Relaxed point defects in Zn2In3Sn2N7 (P3)

Each is one defect in a periodic cell, named by the atoms that it adds and removes. Nearby atoms may have rearranged, and its site needn't be the most stable one. Unless it was free, the lattice is the bulk crystal's, which may come from another functional.

O in place of one N atom (In18N41OSn12Zn12, charge -1), loosely relaxed in r2SCAN+rVV10:
84
Lattice="9.1034 0 -5.5815 -4.5517 7.8838 -5.5815 4.5517 7.8838 5.5815" pbc="T T T"
Zn 4.549 7.887 -11.126
N 4.556 7.882 -9.156
Zn 3.39 6.51 -8.393
Zn 6.325 7.591 -8.381
Zn 3.915 9.584 -8.405
N 8.379 1.779 -6.388
N 3.359 6.384 -6.352
N 3.79 9.67 -6.404
N -2.648 7.634 -6.342
N 6.432 7.628 -6.342
N 0.591 8.636 -6.319
N 7.899 14.252 -6.345
N 5.827 4.094 -6.247
N 7.189 10.887 -6.195
Sn 6.568 2.223 -5.594
Sn 3.897 4.595 -5.576
In 7.112 5.767 -5.602
In 1.421 6.76 -5.589
Sn -1.33 8.969 -5.574
In 5.058 11.13 -5.575
Zn 4.518 7.926 -5.531
Sn 7.72 8.962 -5.523
Sn 8.414 12.482 -5.509
Sn 1.987 10.073 -5.432
N 6.56 2.241 -3.545
N 3.883 4.577 -3.518
N 4.537 7.909 -3.545
N -1.316 8.976 -3.503
N 7.751 8.969 -3.466
N 8.419 12.447 -3.454
N 5.913 14.538 -3.451
N 0.568 3.385 -3.378
N 9.656 3.363 -3.441
N -1.9 5.747 -3.383
N 7.193 5.729 -3.448
N 1.366 6.707 -3.422
N 10.468 6.662 -3.392
N 5.07 11.231 -3.407
N 2.646 13.595 -3.42
In 5.223 0.71 -2.874
In 9.791 8.62 -2.87
In 10.441 12.023 -2.87
In 2.59 3.008 -2.826
In 5.878 4.154 -2.849
Sn 9.092 5.245 -2.81
Sn 0.016 5.277 -2.786
Zn 3.391 6.505 -2.804
Zn 6.326 7.555 -2.808
In 0.657 8.607 -2.778
In -1.998 10.885 -2.813
In 7.096 10.893 -2.814
Sn 4.555 13.136 -2.791
Zn 4.03 9.571 -2.654
In 1.292 12.119 -2.738
O 2.012 10.168 -2.461
N 3.356 6.363 -0.759
N 6.468 7.584 -0.772
N 5.819 4.107 -0.7
N 0.002 5.249 -0.707
N 9.095 5.232 -0.726
N 9.724 8.679 -0.665
N 4.549 13.136 -0.704
N 2.656 3.003 -0.635
N 0.582 8.62 -0.565
N 3.952 9.626 -0.642
N 7.207 10.895 -0.631
N 1.251 12.065 -0.536
Sn 2.031 10.112 -0.127
In 0.558 3.266 -0.014
Sn 3.92 4.571 0.011
In 7.107 5.719 -0.002
In 1.432 6.706 0.039
In 10.508 6.716 -0.023
Sn 7.733 8.96 -0.002
In 2.573 13.685 0.048
Zn 4.581 7.841 0.1
In 5.136 11.191 0.06
N 2.026 10.124 1.993
N 3.89 4.538 2.079
N 4.566 7.846 2.066
N 7.76 8.968 2.053
Zn 3.922 9.584 2.73
Zn 3.38 6.479 2.784
Zn 6.359 7.58 2.783

O in place of one N atom (In36N83OSn24Zn24, charge +1), relaxed in r2SCAN+rVV10:
168
Lattice="9.1034 0 -11.163 -4.5517 7.8838 -11.163 4.5517 7.8838 11.163" pbc="T T T"
O 4.551 7.883 -20.274
N 3.378 6.374 -17.52
N 6.445 7.619 -17.521
N 3.833 9.654 -17.52
Zn 4.552 7.885 -16.677
N 4.55 7.886 -14.713
N 7.19 5.73 -14.581
N 1.371 6.679 -14.58
N 5.097 11.248 -14.582
In 5.87 4.167 -13.985
Zn 3.394 6.495 -13.972
Zn 6.335 7.571 -13.974
In 0.673 8.601 -13.985
Zn 3.93 9.586 -13.974
In 7.11 10.884 -13.986
N 8.387 1.778 -11.899
N 3.371 6.363 -11.934
N -2.656 7.614 -11.9
N 6.457 7.618 -11.938
N 3.829 9.667 -11.935
N 7.924 14.255 -11.899
N 5.827 4.087 -11.789
N 0.628 8.677 -11.791
N 7.201 10.884 -11.79
In 7.114 5.765 -11.156
In 1.438 6.723 -11.154
In 5.104 11.163 -11.156
Sn 6.56 2.223 -11.136
Sn 3.889 4.577 -11.13
Zn 4.553 7.884 -11.116
Sn -1.354 8.973 -11.137
Sn 7.745 8.962 -11.133
Sn 2.022 10.109 -11.131
Sn 8.45 12.45 -11.136
N 6.568 2.223 -9.074
N 3.881 4.552 -9.071
N 4.551 7.886 -9.142
N -1.36 8.967 -9.075
N 7.768 8.969 -9.074
N 2.004 10.129 -9.072
N 8.447 12.46 -9.074
N 9.658 3.347 -9.004
N -1.93 5.728 -9.002
N 7.195 5.718 -9.001
N 1.358 6.68 -8.998
N 5.106 11.258 -9
N 5.927 14.577 -9.003
Zn 8.458 1.776 -8.373
In 2.548 3.009 -8.397
In 5.872 4.159 -8.402
Sn 9.104 5.247 -8.381
Sn -0.005 5.262 -8.381
Zn 3.392 6.495 -8.398
Zn -2.688 7.554 -8.373
Zn 6.336 7.569 -8.401
In 0.667 8.604 -8.403
In 9.774 8.587 -8.397
Zn 3.932 9.588 -8.4
In 7.117 10.89 -8.404
In 1.331 12.055 -8.396
Sn 4.559 13.145 -8.381
Zn 7.887 14.321 -8.372
N 3.369 6.363 -6.359
N 6.458 7.616 -6.364
N 3.83 9.67 -6.36
N 9.105 5.249 -6.298
N -0.005 5.259 -6.297
N 4.558 13.146 -6.298
N 5.176 0.793 -6.207
N 2.645 2.999 -6.204
N 5.829 4.085 -6.212
N 0.625 8.676 -6.213
N 9.734 8.673 -6.205
N -1.901 10.886 -6.207
N 7.202 10.888 -6.214
N 1.277 11.975 -6.203
N 10.38 11.969 -6.206
Sn 6.571 2.22 -5.552
In 0.549 3.283 -5.567
In 9.659 3.279 -5.57
Sn 3.893 4.579 -5.552
In -1.99 5.762 -5.57
In 7.115 5.765 -5.578
In 1.437 6.723 -5.576
In 10.538 6.719 -5.566
Sn -1.361 8.966 -5.552
Sn 7.74 8.964 -5.555
Sn 2.023 10.105 -5.552
In 5.105 11.165 -5.578
Sn 8.447 12.462 -5.552
In 2.567 13.65 -5.567
In 5.987 14.611 -5.569
Sn 3.182 1.079 -5.541
Zn 4.553 7.885 -5.542
Sn 11.128 10.1 -5.54
Sn -0.656 12.468 -5.539
N 4.549 7.886 -3.567
N 3.21 1.08 -3.479
N 6.565 2.244 -3.496
N 3.883 4.561 -3.493
N -1.342 8.961 -3.497
N 7.759 8.966 -3.497
N 2.01 10.124 -3.494
N 11.113 10.126 -3.478
N -0.671 12.443 -3.478
N 8.43 12.447 -3.496
N 0.542 3.367 -3.407
N 7.192 5.727 -3.423
N 1.367 6.676 -3.42
N 10.472 6.674 -3.406
N 5.098 11.253 -3.422
N 2.642 13.615 -3.407
Zn -0.623 1.703 -2.798
In 2.562 3.011 -2.824
In 5.874 4.165 -2.824
Sn 0 5.261 -2.804
Sn 9.101 5.254 -2.805
Zn 3.394 6.498 -2.818
Zn 12.495 6.492 -2.797
Zn 6.332 7.569 -2.821
In 0.669 8.599 -2.824
In 9.764 8.598 -2.825
Zn 3.933 9.586 -2.82
In 7.11 10.889 -2.825
In 1.327 12.042 -2.824
Sn 4.557 13.141 -2.804
Zn 1.784 15.454 -2.797
N 3.368 6.366 -0.777
N 6.454 7.614 -0.782
N 3.833 9.667 -0.778
N -0.002 5.259 -0.718
N 9.103 5.252 -0.719
N 4.557 13.142 -0.718
N 2.652 3.003 -0.629
N 5.829 4.09 -0.63
N 0.629 8.673 -0.631
N 9.725 8.677 -0.629
N 7.198 10.884 -0.632
N 1.277 11.966 -0.628
In 0.563 3.297 -0.002
Sn 3.898 4.585 0.03
In 7.115 5.765 0.006
In 1.436 6.722 0.008
In 10.519 6.723 -0.002
Zn 4.552 7.884 0.046
Sn 7.731 8.965 0.027
Sn 2.025 10.096 0.029
In 5.104 11.164 0.007
In 2.574 13.63 -0.001
N 4.549 7.885 2.021
N 3.891 4.564 2.09
N 7.751 8.971 2.087
N 2.008 10.115 2.089
N 7.203 5.736 2.164
N 1.368 6.661 2.165
N 5.085 11.257 2.164
In 2.576 3.021 2.767
Zn 3.397 6.497 2.776
Zn 6.329 7.573 2.773
In 9.747 8.605 2.766
Zn 3.93 9.582 2.773
In 1.33 12.025 2.768
N 3.371 6.367 4.817
N 6.452 7.616 4.813
N 3.832 9.664 4.816
Zn 4.552 7.884 5.652
N 4.55 7.885 7.63
Zn 4.55 7.882 11.142
